Relaxed structures: Pnma Co2Si(100) on P63/mmc YCuO2(10-10)

3 cells of Co2Si(100) on 2 of YCuO2(10-10), with [001] along [1-210]; the film is strained by +3.4% and +0.8% in the plane and −1.2% along its normal. The learned potential PET-MAD placed the film on the substrate, for up to three pairs of terminations. DFT then relaxed up to 6 Å on each side of the interface, with the rest of the substrate held and the rest of the film rigid, and the same atoms of each slab alone.

The interface (60 Co, 24 Cu, 48 O, 30 Si and 24 Y atoms), relaxed in r2SCAN+rVV10:
186
Lattice="7.0377 0 0 0 11.3472 0 0 0 43.2" pbc="T T F"
O 0.004 1.032 6.926
O 3.523 1.032 6.926
O 3.514 4.636 6.93
O 7.033 4.636 6.93
Cu 0.005 2.835 6.96
Cu 3.523 2.835 6.96
Y 1.762 0.182 7.854
Y 5.281 0.182 7.854
Y 1.755 5.492 7.854
Y 5.274 5.492 7.854
O 3.517 6.703 8.826
O 7.036 6.703 8.826
O 0.005 10.316 8.826
O 3.523 10.316 8.826
Cu 0.002 8.51 8.918
Cu 3.521 8.51 8.918
O 1.761 1.027 9.888
O 5.28 1.027 9.888
Cu 1.76 2.837 9.878
Cu 5.279 2.837 9.878
O 1.759 4.646 9.889
O 5.278 4.646 9.889
Y 3.518 5.713 10.874
Y 7.037 5.713 10.874
Y 0.001 11.309 10.873
Y 3.52 11.309 10.873
O 1.759 6.698 11.893
O 5.278 6.698 11.893
Cu 1.759 8.51 11.893
Cu 5.278 8.51 11.893
O 1.759 10.323 11.893
O 5.278 10.323 11.893
O 0 1.024 12.909
O 3.519 1.024 12.909
Cu 0 2.837 12.909
Cu 3.519 2.837 12.909
O 0 4.649 12.909
O 3.519 4.649 12.909
Y 1.759 0 13.925
Y 5.278 0 13.925
Y 1.759 5.674 13.925
Y 5.278 5.674 13.925
O 0 6.698 14.94
O 3.519 6.698 14.94
Cu 0 8.51 14.94
Cu 3.519 8.51 14.94
O 0 10.323 14.94
O 3.519 10.323 14.94
O 1.759 1.024 15.956
O 5.278 1.024 15.956
Cu 1.759 2.837 15.956
Cu 5.278 2.837 15.956
O 1.759 4.649 15.956
O 5.278 4.649 15.956
Y 0 0 16.972
Y 3.519 0 16.972
Y 0 5.674 16.972
Y 3.519 5.674 16.972
O 1.759 6.698 17.988
O 5.278 6.698 17.988
Cu 1.759 8.51 17.988
Cu 5.278 8.51 17.988
O 1.759 10.323 17.988
O 5.278 10.323 17.988
O 3.521 1.023 19.005
O 7.018 1.026 19.012
Cu 3.507 2.837 19.007
Cu 7.031 2.837 18.999
O 7.018 4.649 19.013
O 3.521 4.652 19.006
Y 1.75 5.703 20.012
Y 5.266 5.725 20.038
Y 1.75 11.319 20.012
Y 5.266 11.298 20.038
O 0.008 6.672 21.076
O 3.486 6.704 21.086
Cu 3.535 8.512 21.107
O 3.486 10.32 21.086
O 0.008 10.351 21.076
Cu 7.006 8.512 21.156
Cu 1.851 2.839 21.94
O 1.816 1.061 21.979
O 5.178 1.085 21.994
O 1.816 4.617 21.981
O 5.178 4.592 21.997
Cu 5.16 2.839 22.161
Y 0.002 0.283 23.031
Y 0.002 5.396 23.033
Y 3.471 0.021 23.091
Y 3.471 5.658 23.092
O 5.344 6.735 23.43
Cu 5.427 8.513 23.448
O 5.344 10.291 23.43
O 1.603 6.694 23.845
O 1.603 10.333 23.845
Cu 1.306 8.514 24.223
Co 5.574 2.841 25.108
Co 5.383 6.669 25.276
Co 5.383 10.36 25.276
Si 3.323 2.841 25.749
Co 0.923 6.606 25.704
Co 0.923 10.423 25.704
Co 0.983 2.841 25.827
Si 3.238 6.678 26.042
Si 3.238 10.352 26.042
Si 6.757 0.956 26.084
Si 6.758 4.727 26.085
Si 6.846 8.515 26.294
Co 4.491 0.942 26.494
Co 4.491 4.74 26.494
Co 4.555 8.515 26.644
Co 2.141 0.958 26.981
Co 2.141 4.724 26.981
Co 2.147 8.515 27.051
Co 6.017 2.841 27.398
Co 6.084 6.594 27.48
Co 6.083 10.436 27.48
Si 1.278 2.841 28.149
Co 3.609 2.841 28.054
Si 1.29 6.598 28.114
Si 1.29 10.431 28.114
Co 3.64 6.623 28.209
Co 3.64 10.407 28.209
Si 4.824 0.965 28.71
Si 4.824 4.719 28.71
Co 0.097 0.972 28.77
Co 0.097 4.711 28.77
Co 0.125 8.515 28.771
Si 4.848 8.516 28.811
Co 2.527 0.968 29.395
Co 2.527 4.712 29.395
Co 2.531 8.514 29.439
Co 5.601 2.843 29.801
Co 5.627 6.608 29.84
Co 5.627 10.426 29.84
Co 1.018 2.841 30.428
Co 1.025 6.622 30.411
Co 1.025 10.407 30.411
Si 3.342 2.839 30.55
Si 3.342 6.622 30.55
Si 3.342 10.404 30.55
Si 6.86 0.948 31.057
Si 6.86 4.731 31.057
Si 6.86 8.513 31.057
Co 4.532 0.956 31.169
Co 4.532 4.738 31.169
Co 4.532 8.52 31.169
Co 2.107 0.952 31.782
Co 2.107 4.734 31.782
Co 2.107 8.517 31.782
Co 6.047 2.841 32.172
Co 6.047 6.623 32.172
Co 6.047 10.406 32.172
Si 1.306 2.844 32.838
Co 3.632 2.84 32.833
Si 1.306 6.626 32.838
Co 3.632 6.623 32.833
Si 1.306 10.408 32.838
Co 3.632 10.405 32.833
Si 4.861 0.95 33.409
Si 4.861 4.733 33.409
Si 4.861 8.515 33.409
Co 0.144 0.952 33.459
Co 0.144 4.734 33.459
Co 0.144 8.517 33.459
Co 2.563 0.948 34.117
Co 2.563 4.731 34.117
Co 2.563 8.513 34.117
Co 5.707 2.841 34.608
Co 5.707 6.624 34.608
Co 5.707 10.406 34.608
Co 1.039 2.842 35.061
Co 1.039 6.625 35.061
Co 1.039 10.407 35.061
Si 3.318 2.842 35.455
Si 3.318 6.624 35.455
Si 3.318 10.406 35.455
Co 4.534 0.95 35.685
Si 6.846 0.952 35.721
Co 4.534 4.732 35.685
Si 6.846 4.734 35.721
Co 4.534 8.514 35.685
Si 6.846 8.516 35.721
Co 2.087 0.951 36.284
Co 2.087 4.733 36.284
Co 2.087 8.516 36.284

The strained slab of Pnma Co2Si(100) alone (60 Co and 30 Si atoms), relaxed in r2SCAN+rVV10:
90
Lattice="7.0377 0 0 0 11.3472 0 0 0 24" pbc="T T F"
Co 5.524 2.844 6.514
Co 5.524 6.627 6.514
Co 5.524 10.409 6.514
Co 0.931 2.844 7.089
Si 3.255 2.844 7.054
Co 0.931 6.627 7.089
Si 3.255 6.627 7.054
Co 0.931 10.409 7.089
Si 3.255 10.409 7.054
Si 6.821 0.953 7.422
Si 6.821 4.735 7.422
Si 6.821 8.518 7.422
Co 4.528 0.953 7.731
Co 4.528 4.735 7.731
Co 4.528 8.518 7.731
Co 2.17 0.953 8.193
Co 2.17 4.735 8.193
Co 2.17 8.518 8.193
Co 6.016 2.844 8.688
Co 6.016 6.627 8.688
Co 6.016 10.409 8.688
Co 3.615 2.844 9.325
Co 3.615 6.627 9.325
Co 3.615 10.409 9.325
Si 1.292 2.844 9.361
Si 1.292 6.627 9.361
Si 1.292 10.409 9.361
Si 4.788 0.954 9.947
Si 4.788 4.736 9.947
Si 4.788 8.519 9.947
Co 0.075 0.953 9.958
Co 0.075 4.735 9.958
Co 0.075 8.518 9.958
Co 2.501 0.952 10.602
Co 2.501 4.734 10.602
Co 2.501 8.517 10.602
Co 5.574 2.847 11.031
Co 5.574 6.629 11.031
Co 5.574 10.411 11.031
Co 0.976 2.844 11.622
Co 0.976 6.626 11.622
Co 0.976 10.409 11.622
Si 3.3 2.842 11.749
Si 3.3 6.625 11.749
Si 3.3 10.407 11.749
Si 6.818 0.951 12.256
Si 6.818 4.734 12.256
Si 6.818 8.516 12.256
Co 4.489 0.959 12.367
Co 4.489 4.741 12.367
Co 4.489 8.524 12.367
Co 2.065 0.955 12.98
Co 2.065 4.737 12.98
Co 2.065 8.52 12.98
Co 6.004 2.844 13.371
Co 6.004 6.627 13.371
Co 6.004 10.409 13.371
Si 1.264 2.847 14.037
Co 3.59 2.843 14.032
Si 1.264 6.629 14.037
Co 3.59 6.626 14.032
Si 1.264 10.411 14.037
Co 3.59 10.408 14.032
Si 4.818 0.953 14.608
Si 4.818 4.736 14.608
Si 4.818 8.518 14.608
Co 0.101 0.955 14.658
Co 0.101 4.738 14.658
Co 0.101 8.52 14.658
Co 2.52 0.951 15.316
Co 2.52 4.734 15.316
Co 2.52 8.516 15.316
Co 5.665 2.844 15.807
Co 5.665 6.627 15.807
Co 5.665 10.409 15.807
Co 0.996 2.845 16.26
Co 0.996 6.628 16.26
Co 0.996 10.41 16.26
Si 3.275 2.845 16.654
Si 3.275 6.627 16.654
Si 3.275 10.41 16.654
Co 4.492 0.953 16.884
Si 6.804 0.955 16.92
Co 4.492 4.735 16.884
Si 6.804 4.737 16.92
Co 4.492 8.518 16.884
Si 6.804 8.519 16.92
Co 2.045 0.954 17.483
Co 2.045 4.737 17.483
Co 2.045 8.519 17.483

The interface (60 Co, 24 Cu, 48 O, 30 Si and 24 Y atoms), relaxed in r2SCAN+rVV10:
186
Lattice="7.0377 0 0 0 11.3472 0 0 0 43.2" pbc="T T F"
O 0.004 1.032 7.008
O 3.523 1.032 7.008
Cu 0.005 2.835 7.042
Cu 3.523 2.835 7.042
O 3.514 4.636 7.012
O 7.033 4.636 7.012
Y 1.762 0.182 7.935
Y 5.281 0.182 7.935
Y 1.755 5.492 7.936
Y 5.274 5.492 7.936
O 3.517 6.703 8.908
O 7.036 6.703 8.908
O 0.005 10.316 8.909
O 3.523 10.316 8.909
Cu 0.002 8.51 9
Cu 3.521 8.51 9
O 1.761 1.027 9.97
O 5.28 1.027 9.97
Cu 1.76 2.837 9.96
Cu 5.279 2.837 9.96
O 1.759 4.646 9.971
O 5.278 4.646 9.971
Y 3.518 5.713 10.956
Y 7.037 5.713 10.956
Y 0.001 11.309 10.955
Y 3.52 11.309 10.955
O 1.759 6.698 11.975
O 5.278 6.698 11.975
Cu 1.759 8.51 11.975
Cu 5.278 8.51 11.975
O 1.759 10.323 11.975
O 5.278 10.323 11.975
O 0 1.024 12.991
O 3.519 1.024 12.991
Cu 0 2.837 12.991
Cu 3.519 2.837 12.991
O 0 4.649 12.991
O 3.519 4.649 12.991
Y 1.759 0 14.006
Y 5.278 0 14.006
Y 1.759 5.674 14.006
Y 5.278 5.674 14.006
O 0 6.698 15.022
O 3.519 6.698 15.022
Cu 0 8.51 15.022
Cu 3.519 8.51 15.022
O 0 10.323 15.022
O 3.519 10.323 15.022
O 1.759 1.024 16.038
O 5.278 1.024 16.038
Cu 1.759 2.837 16.038
Cu 5.278 2.837 16.038
O 1.759 4.649 16.038
O 5.278 4.649 16.038
Y 0 0 17.054
Y 3.519 0 17.054
Y 0 5.674 17.054
Y 3.519 5.674 17.054
O 1.759 6.698 18.07
O 5.278 6.698 18.07
Cu 1.759 8.51 18.07
Cu 5.278 8.51 18.07
O 1.759 10.323 18.07
O 5.278 10.323 18.07
O 3.533 1.033 19.081
O 7.025 1.032 19.081
Cu 3.521 2.846 19.076
Cu 7.035 2.845 19.089
O 3.519 4.657 19.1
O 7.032 4.658 19.099
Y 1.766 0.003 20.1
Y 1.759 5.711 20.107
Y 5.273 5.711 20.133
Y 5.273 11.305 20.104
O 0.008 6.724 21.148
O 0.019 10.341 21.141
O 3.502 6.692 21.179
Cu 0.028 8.533 21.233
O 3.5 10.351 21.169
Cu 3.488 8.523 21.277
O 1.742 1.107 22.039
O 5.314 1.092 22.046
Cu 1.684 2.878 22.073
O 5.316 4.613 22.086
O 1.705 4.65 22.101
Cu 5.361 2.85 22.185
Y 7.031 0.102 23.13
Y 3.538 0.267 23.18
Y 3.492 5.452 23.2
Y 0.039 5.698 23.18
Cu 5.075 8.423 23.391
Cu 1.9 8.711 23.466
O 5.219 10.199 23.587
O 5.193 6.661 23.672
O 1.831 6.916 23.791
O 1.813 10.482 23.85
Co 5.413 2.147 25.273
Co 5.356 5.993 25.444
Co 5.473 9.76 25.369
Co 1.736 0.047 25.573
Co 1.736 3.963 25.599
Co 1.679 7.642 25.558
Si 2.9 2.019 26.13
Si 6.475 4.034 26.08
Si 6.53 0.278 26.192
Co 4.114 3.986 26.327
Si 6.47 7.827 26.284
Co 4.182 0.194 26.375
Co 4.127 7.811 26.42
Si 2.888 5.874 26.568
Si 2.876 9.658 26.625
Co 0.608 2.135 26.831
Co 0.543 5.883 26.875
Co 0.567 9.65 26.929
Co 5.197 2.117 27.544
Co 5.199 9.67 27.644
Co 5.163 5.863 27.663
Co 2.128 0.262 27.877
Co 2.118 3.99 27.869
Co 2.088 7.771 27.894
Co 6.711 0.226 28.515
Co 6.711 3.996 28.478
Co 6.708 7.781 28.587
Si 4.37 0.239 28.674
Si 4.369 3.975 28.667
Si 4.362 7.779 28.687
Si 0.877 2.113 29.08
Si 0.864 5.878 29.111
Si 0.866 9.683 29.145
Co 3.177 9.683 29.249
Co 3.179 2.116 29.273
Co 3.174 5.884 29.258
Co 5.648 2.116 29.892
Co 5.65 5.879 29.944
Co 5.64 9.684 29.935
Co 1.634 3.999 30.245
Co 1.632 0.228 30.256
Co 1.644 7.777 30.261
Co 4.104 0.223 30.917
Co 4.104 4.005 30.917
Co 4.104 7.788 30.917
Si 6.433 0.214 31.024
Si 6.433 3.997 31.024
Si 6.433 7.779 31.024
Si 2.913 2.112 31.508
Si 2.913 5.894 31.508
Si 2.913 9.677 31.508
Co 0.581 2.106 31.649
Co 0.581 5.889 31.649
Co 0.581 9.671 31.649
Co 5.205 2.109 32.283
Co 5.205 5.891 32.283
Co 5.205 9.674 32.283
Co 2.097 0.219 32.62
Co 2.097 4.001 32.62
Co 2.097 7.784 32.62
Si 4.398 0.218 33.312
Co 6.726 0.215 33.299
Si 4.398 4 33.312
Co 6.726 3.997 33.299
Si 4.398 7.782 33.312
Co 6.726 7.78 33.299
Si 0.837 2.108 33.919
Co 3.2 2.11 33.885
Si 0.837 5.89 33.919
Co 3.2 5.892 33.885
Si 0.837 9.672 33.919
Co 3.2 9.675 33.885
Co 5.563 2.106 34.713
Co 5.563 5.888 34.713
Co 5.563 9.671 34.713
Co 1.755 0.216 35.029
Co 1.755 3.999 35.029
Co 1.755 7.781 35.029
Co 4.092 0.217 35.499
Co 4.092 4 35.499
Co 4.092 7.782 35.499
Si 6.464 0.215 35.675
Si 6.464 3.997 35.675
Si 6.464 7.78 35.675
Si 2.878 2.109 36.086
Si 2.878 5.891 36.086
Si 2.878 9.674 36.086
Co 0.619 2.106 36.184
Co 0.619 5.889 36.184
Co 0.619 9.671 36.184

The strained slab of Pnma Co2Si(100) alone (60 Co and 30 Si atoms), relaxed in r2SCAN+rVV10:
90
Lattice="7.0377 0 0 0 11.3472 0 0 0 24" pbc="T T F"
Co 5.38 2.107 6.594
Co 5.38 5.889 6.594
Co 5.38 9.672 6.594
Co 1.741 0.216 6.819
Co 1.741 3.998 6.819
Co 1.741 7.781 6.819
Si 6.514 0.216 7.317
Si 6.514 3.998 7.317
Si 6.514 7.78 7.317
Co 4.168 0.216 7.627
Si 2.897 2.107 7.563
Co 4.168 3.998 7.627
Si 2.897 5.889 7.563
Co 4.168 7.78 7.627
Si 2.897 9.672 7.563
Co 0.57 2.107 8.069
Co 0.57 5.889 8.069
Co 0.57 9.672 8.069
Co 5.191 2.107 8.809
Co 5.191 5.889 8.809
Co 5.191 9.671 8.809
Co 2.113 0.215 9.065
Co 2.113 3.998 9.065
Co 2.113 7.78 9.065
Co 6.703 0.215 9.696
Co 6.703 3.998 9.696
Co 6.703 7.78 9.696
Si 4.375 0.216 9.891
Si 4.375 3.998 9.891
Si 4.375 7.78 9.891
Si 0.856 2.106 10.303
Si 0.856 5.889 10.303
Si 0.856 9.671 10.303
Co 3.166 2.107 10.436
Co 3.166 5.89 10.436
Co 3.166 9.672 10.436
Co 5.638 2.105 11.107
Co 5.638 5.887 11.107
Co 5.638 9.67 11.107
Co 1.621 0.215 11.433
Co 1.621 3.997 11.433
Co 1.621 7.78 11.433
Co 4.09 0.221 12.103
Co 4.09 4.003 12.103
Co 4.09 7.785 12.103
Si 6.418 0.212 12.211
Si 6.418 3.994 12.211
Si 6.418 7.777 12.211
Si 2.898 2.11 12.695
Si 2.898 5.892 12.695
Si 2.898 9.674 12.695
Co 0.567 2.104 12.835
Co 0.567 5.886 12.835
Co 0.567 9.669 12.835
Co 5.191 2.107 13.47
Co 5.191 5.889 13.47
Co 5.191 9.671 13.47
Co 2.082 0.216 13.807
Co 2.082 3.999 13.807
Co 2.082 7.781 13.807
Si 4.383 0.216 14.498
Co 6.712 0.213 14.486
Si 4.383 3.998 14.498
Co 6.712 3.995 14.486
Si 4.383 7.78 14.498
Co 6.712 7.777 14.486
Si 0.822 2.105 15.105
Co 3.186 2.107 15.071
Si 0.822 5.888 15.105
Co 3.186 5.89 15.071
Si 0.822 9.67 15.105
Co 3.186 9.672 15.071
Co 5.549 2.103 15.9
Co 5.549 5.886 15.9
Co 5.549 9.668 15.9
Co 1.741 0.214 16.215
Co 1.741 3.996 16.215
Co 1.741 7.779 16.215
Co 4.078 0.215 16.686
Co 4.078 3.997 16.686
Co 4.078 7.78 16.686
Si 6.45 0.213 16.861
Si 6.45 3.995 16.861
Si 6.45 7.777 16.861
Si 2.864 2.107 17.272
Si 2.864 5.889 17.272
Si 2.864 9.671 17.272
Co 0.604 2.104 17.371
Co 0.604 5.886 17.371
Co 0.604 9.669 17.371

The interface (60 Co, 24 Cu, 48 O, 30 Si and 24 Y atoms), relaxed in r2SCAN+rVV10:
186
Lattice="7.0377 0 0 0 11.3472 0 0 0 43.2" pbc="T T F"
O 0.004 1.032 7.012
O 3.523 1.032 7.012
Cu 0.005 2.835 7.045
Cu 3.523 2.835 7.045
O 3.514 4.636 7.015
O 7.033 4.636 7.015
Y 1.762 0.182 7.939
Y 5.281 0.182 7.939
Y 1.755 5.492 7.94
Y 5.274 5.492 7.94
O 3.517 6.703 8.911
O 7.036 6.703 8.911
O 0.005 10.316 8.912
O 3.523 10.316 8.912
Cu 0.002 8.51 9.004
Cu 3.521 8.51 9.004
O 1.761 1.027 9.973
O 5.28 1.027 9.973
Cu 1.76 2.837 9.964
Cu 5.279 2.837 9.964
O 1.759 4.646 9.974
O 5.278 4.646 9.974
Y 3.518 5.713 10.959
Y 7.037 5.713 10.959
Y 0.001 11.309 10.959
Y 3.52 11.309 10.959
O 1.759 6.698 11.979
O 5.278 6.698 11.979
Cu 1.759 8.51 11.979
Cu 5.278 8.51 11.979
O 1.759 10.323 11.979
O 5.278 10.323 11.979
O 0 1.024 12.994
O 3.519 1.024 12.994
Cu 0 2.837 12.994
Cu 3.519 2.837 12.994
O 0 4.649 12.994
O 3.519 4.649 12.994
Y 1.759 0 14.01
Y 5.278 0 14.01
Y 1.759 5.674 14.01
Y 5.278 5.674 14.01
O 0 6.698 15.026
O 3.519 6.698 15.026
Cu 0 8.51 15.026
Cu 3.519 8.51 15.026
O 0 10.323 15.026
O 3.519 10.323 15.026
O 1.759 1.024 16.042
O 5.278 1.024 16.042
Cu 1.759 2.837 16.042
Cu 5.278 2.837 16.042
O 1.759 4.649 16.042
O 5.278 4.649 16.042
Y 0 0 17.058
Y 3.519 0 17.058
Y 0 5.674 17.058
Y 3.519 5.674 17.058
O 1.759 6.698 18.073
O 5.278 6.698 18.073
Cu 1.759 8.51 18.073
Cu 5.278 8.51 18.073
O 1.759 10.323 18.073
O 5.278 10.323 18.073
O 3.547 1.02 19.094
O 7.027 1.024 19.105
Cu 3.543 2.837 19.122
Cu 7.027 2.837 19.089
O 3.546 4.655 19.095
O 7.027 4.651 19.106
Y 1.771 5.687 20.103
Y 5.289 5.761 20.112
Y 1.772 11.336 20.102
Y 5.29 11.261 20.112
O 0.046 6.659 21.169
O 3.501 6.717 21.174
Cu 3.427 8.512 21.247
O 3.501 10.308 21.175
O 0.047 10.365 21.169
Cu 0.087 8.512 21.279
O 5.162 1.074 22.039
Cu 1.988 2.84 22.032
O 5.161 4.605 22.042
O 1.896 1.061 22.085
Cu 5.077 2.84 22.083
O 1.895 4.618 22.088
Y 7.023 0.464 23.092
Y 7.023 5.219 23.094
Y 3.561 5.713 23.189
Y 3.561 11.316 23.188
O 5.494 6.729 23.527
Cu 1.664 8.516 23.527
O 5.495 10.301 23.527
O 1.595 6.698 23.843
Cu 5.617 8.515 23.775
O 1.595 10.334 23.845
Co 5.83 2.844 25.334
Co 5.807 6.634 25.405
Co 5.805 10.401 25.405
Si 1.059 2.843 25.474
Si 1.126 6.651 25.514
Si 1.124 10.384 25.515
Si 4.681 0.982 25.954
Si 4.682 4.706 25.955
Si 4.617 8.517 26.036
Co 2.315 0.975 26.158
Co 2.316 4.712 26.159
Co 2.299 8.517 26.238
Co 6.995 0.922 26.584
Co 6.996 4.766 26.584
Co 6.968 8.517 26.662
Co 3.774 2.844 26.921
Co 3.753 6.6 26.944
Co 3.753 10.435 26.944
Co 1.358 2.845 27.718
Si 6.072 2.844 27.665
Co 1.367 6.619 27.752
Si 6.056 6.62 27.761
Co 1.367 10.416 27.753
Si 6.056 10.414 27.76
Si 2.557 0.965 28.348
Co 4.899 0.969 28.333
Si 2.557 4.724 28.349
Co 4.899 4.719 28.333
Si 2.554 8.518 28.388
Co 4.891 8.517 28.36
Co 0.279 0.958 29.011
Co 0.278 4.731 29.011
Co 0.284 8.518 29.04
Co 3.39 2.845 29.361
Co 3.391 6.618 29.364
Co 3.391 10.419 29.364
Co 5.828 2.842 29.983
Co 5.817 6.623 30.015
Co 5.817 10.409 30.015
Si 1.103 2.846 30.144
Si 1.101 6.622 30.147
Si 1.101 10.417 30.147
Si 4.62 0.949 30.628
Si 4.62 4.732 30.628
Si 4.62 8.514 30.628
Co 2.292 0.957 30.739
Co 2.292 4.739 30.739
Co 2.292 8.521 30.739
Co 6.882 0.953 31.395
Co 6.882 4.735 31.395
Co 6.882 8.517 31.395
Co 3.847 2.841 31.718
Co 3.847 6.624 31.718
Co 3.847 10.406 31.718
Co 1.372 2.84 32.38
Co 1.372 6.623 32.38
Co 1.372 10.405 32.38
Si 6.093 2.844 32.511
Si 6.093 6.627 32.511
Si 6.093 10.409 32.511
Si 2.592 0.95 32.936
Si 2.592 4.733 32.936
Si 2.592 8.515 32.936
Co 4.918 0.953 33.152
Co 4.918 4.735 33.152
Co 4.918 8.518 33.152
Co 0.35 0.949 33.762
Co 0.35 4.731 33.762
Co 0.35 8.513 33.762
Co 3.376 2.843 34.02
Co 3.376 6.626 34.02
Co 3.376 10.408 34.02
Co 5.831 2.846 34.77
Co 5.831 6.629 34.77
Co 5.831 10.411 34.77
Co 2.391 0.953 35.235
Si 1.108 2.846 35.239
Co 2.391 4.735 35.235
Si 1.108 6.628 35.239
Co 2.391 8.518 35.235
Si 1.108 10.41 35.239
Si 4.739 0.955 35.501
Si 4.739 4.738 35.501
Si 4.739 8.52 35.501
Co 7.011 0.956 35.986
Co 7.011 4.738 35.986
Co 7.011 8.521 35.986
Co 3.574 2.847 36.207
Co 3.574 6.629 36.207
Co 3.574 10.411 36.207

The strained slab of Pnma Co2Si(100) alone (60 Co and 30 Si atoms), relaxed in r2SCAN+rVV10:
90
Lattice="7.0377 0 0 0 11.3472 0 0 0 24" pbc="T T F"
Co 5.859 2.848 6.622
Co 5.859 6.631 6.622
Co 5.859 10.413 6.622
Si 1.067 2.848 6.719
Si 1.067 6.631 6.719
Si 1.067 10.413 6.719
Si 4.676 0.957 7.098
Si 4.676 4.739 7.098
Si 4.676 8.522 7.098
Co 2.301 0.957 7.317
Co 2.301 4.739 7.317
Co 2.301 8.522 7.317
Co 7.003 0.957 7.805
Co 7.004 4.739 7.805
Co 7.003 8.522 7.805
Co 3.761 2.848 8.093
Co 3.761 6.631 8.093
Co 3.761 10.413 8.093
Co 1.396 2.848 8.929
Si 6.071 2.848 8.877
Co 1.396 6.631 8.929
Si 6.071 6.631 8.878
Co 1.396 10.413 8.929
Si 6.071 10.413 8.877
Si 2.601 0.957 9.49
Co 4.922 0.957 9.502
Si 2.601 4.74 9.49
Co 4.922 4.739 9.502
Si 2.601 8.522 9.49
Co 4.922 8.522 9.502
Co 0.314 0.957 10.187
Co 0.314 4.74 10.187
Co 0.314 8.522 10.187
Co 3.419 2.849 10.524
Co 3.419 6.632 10.524
Co 3.419 10.414 10.524
Co 5.85 2.846 11.157
Co 5.85 6.629 11.157
Co 5.85 10.411 11.157
Si 1.127 2.85 11.321
Si 1.127 6.632 11.321
Si 1.127 10.415 11.321
Si 4.65 0.953 11.789
Si 4.65 4.736 11.789
Si 4.65 8.518 11.789
Co 2.321 0.961 11.901
Co 2.321 4.743 11.901
Co 2.321 8.526 11.901
Co 6.912 0.957 12.556
Co 6.912 4.739 12.556
Co 6.912 8.521 12.556
Co 3.877 2.845 12.88
Co 3.877 6.628 12.88
Co 3.877 10.41 12.88
Co 1.402 2.845 13.541
Co 1.402 6.627 13.541
Co 1.402 10.409 13.541
Si 6.123 2.849 13.673
Si 6.123 6.631 13.673
Si 6.123 10.413 13.673
Si 2.622 0.954 14.097
Si 2.622 4.737 14.097
Si 2.622 8.519 14.097
Co 4.948 0.957 14.314
Co 4.948 4.739 14.314
Co 4.948 8.522 14.314
Co 0.379 0.953 14.924
Co 0.379 4.735 14.924
Co 0.379 8.517 14.924
Co 3.406 2.847 15.181
Co 3.406 6.63 15.181
Co 3.406 10.412 15.181
Co 5.861 2.85 15.932
Co 5.861 6.633 15.932
Co 5.861 10.415 15.932
Co 2.421 0.957 16.397
Si 1.138 2.85 16.401
Co 2.421 4.739 16.397
Si 1.138 6.632 16.401
Co 2.421 8.522 16.397
Si 1.138 10.415 16.401
Si 4.769 0.959 16.662
Si 4.769 4.742 16.662
Si 4.769 8.524 16.662
Co 0.003 0.96 17.147
Co 0.003 4.742 17.147
Co 0.003 8.525 17.147
Co 3.604 2.851 17.368
Co 3.604 6.633 17.368
Co 3.604 10.415 17.368
